Relaxed surfaces of Zr3AlN (Cmcm)

Miller indices refer to the conventional cell with roughly a = 3.4 Å, b = 11.5 Å, c = 9.0 Å. A slab's termination, or an adsorbate's site, needn't be the most stable one. Unless it was free, the lattice is the bulk crystal's, which may come from another functional.

A (130) slab (10 Al, 10 N and 30 Zr atoms), relaxed in r2SCAN:
50
Lattice="7.6707 0 0 0 8.9962 0 0 0 26.3667" pbc="T T F"
Al 2.119 6.747 7.552
Zr 7.535 4.874 7.908
Zr 4.993 6.747 7.916
Zr 7.535 8.62 7.908
N 5.434 0.009 8.135
N 5.434 4.489 8.135
Al 1.028 2.249 8.431
Zr 3.295 0.388 8.478
Zr 3.295 4.11 8.478
Zr 5.842 2.249 8.631
Al 0.01 6.747 10.022
Zr 2.889 6.747 10.317
Zr 5.47 4.905 10.432
Zr 5.47 8.59 10.432
N 3.221 0.02 10.651
N 3.221 4.478 10.651
Zr 0.995 0.427 10.865
Zr 0.995 4.071 10.865
Zr 3.666 2.249 10.966
Al 6.465 2.249 11.362
Al 5.388 6.747 12.632
Zr 0.611 6.747 12.828
Zr 3.189 4.864 12.862
Zr 3.189 8.63 12.862
N 1.01 0 13.183
N 1.01 4.498 13.183
Zr 6.501 0.366 13.505
Zr 1.409 2.249 13.539
Zr 6.501 4.132 13.505
Al 4.302 2.249 13.735
Al 3.226 6.747 15.004
Zr 6.024 6.747 15.4
Zr 1.024 4.925 15.501
Zr 1.024 8.569 15.501
N 6.469 4.518 15.716
N 6.469 8.976 15.716
Zr 4.22 0.407 15.935
Zr 4.22 4.091 15.935
Zr 6.802 2.249 16.05
Al 2.01 2.249 16.345
Zr 3.848 6.747 17.735
Zr 6.395 4.886 17.889
Al 0.991 6.747 17.936
Zr 6.395 8.608 17.889
N 4.256 4.507 18.231
N 4.256 8.987 18.231
Zr 2.155 0.376 18.459
Zr 4.697 2.249 18.451
Zr 2.155 4.122 18.459
Al 7.572 2.249 18.814

A (001) slab (4 Al, 4 N and 12 Zr atoms), relaxed in r2SCAN with the first 10 atoms held:
20
Lattice="3.3696 0 0 1.6848 5.77 0 0 0 31.1233" pbc="T T F"
Zr 3.37 4.307 11.998
N 0 0 12.378
Zr 1.685 1.463 12.758
Al 3.37 2.915 14.627
Zr 1.685 5.249 14.627
Zr 1.685 1.463 16.496
N 0 0 16.876
Zr 3.37 4.307 17.256
Zr 3.37 0.521 19.125
Al 1.685 2.855 19.125
Zr 1.685 1.497 7.583
N 3.37 0.076 7.82
Zr 3.37 4.376 8.27
Zr 3.37 0.54 10.143
Al 1.685 2.887 10.108
Zr 3.37 4.319 20.985
N 3.37 0.002 21.352
Zr 1.685 1.503 21.762
Zr 1.685 5.301 23.503
Al 3.37 2.923 23.702

A (011) slab (6 Al, 6 N and 18 Zr atoms), relaxed in r2SCAN:
30
Lattice="3.3696 0 0 0 14.6322 0 0 0 25.0023" pbc="T T F"
Zr 0 13.645 7.667
Zr 1.685 11.052 7.824
Zr 0 3.093 8.527
N 1.685 4.51 8.893
Al 1.685 8.31 8.931
Al 1.685 0.843 8.981
N 0 11.883 9.005
Zr 0 5.908 9.458
Zr 1.685 12.796 10.222
Zr 0 10.127 10.471
Zr 1.685 3.579 11.07
Zr 0 0.855 11.296
Zr 1.685 7.724 11.839
Al 0 5.443 12.409
N 1.685 1.785 12.501
N 0 9.101 12.501
Al 0 12.759 12.593
Zr 1.685 10.478 13.163
Zr 0 2.715 13.707
Zr 1.685 14.623 13.932
Zr 0 8.075 14.532
Zr 1.685 5.406 14.781
Zr 0 12.295 15.545
Al 1.685 2.727 16.021
N 0 6.319 15.997
Al 1.685 9.892 16.071
N 1.685 13.692 16.109
Zr 0 0.477 16.476
Zr 1.685 7.15 17.179
Zr 0 4.557 17.335

A (010) slab (6 Al, 6 N and 18 Zr atoms), relaxed in r2SCAN:
30
Lattice="3.3696 0 0 0 8.9962 0 0 0 32.2503" pbc="T T F"
Al 0 2.249 7.625
Zr 0 4.982 8.968
Zr 0 8.512 8.968
Zr 1.685 2.249 9.841
N 1.685 4.527 10.32
N 1.685 8.968 10.32
Zr 1.685 6.747 10.959
Zr 0 0.38 11.813
Zr 0 4.118 11.813
Al 1.685 2.249 13.269
Al 0 6.747 13.257
Zr 1.685 4.876 14.665
Zr 1.685 8.618 14.665
Zr 0 2.249 15.604
N 0 0 16.125
N 0 4.498 16.125
Zr 0 6.747 16.647
Zr 1.685 0.378 17.586
Zr 1.685 4.12 17.586
Al 0 2.249 18.993
Al 1.685 6.747 18.982
Zr 0 4.878 20.437
Zr 0 8.616 20.437
Zr 1.685 2.249 21.291
N 1.685 0.029 21.93
N 1.685 4.469 21.93
Zr 1.685 6.747 22.409
Zr 0 0.484 23.283
Zr 0 4.014 23.283
Al 0 6.747 24.625
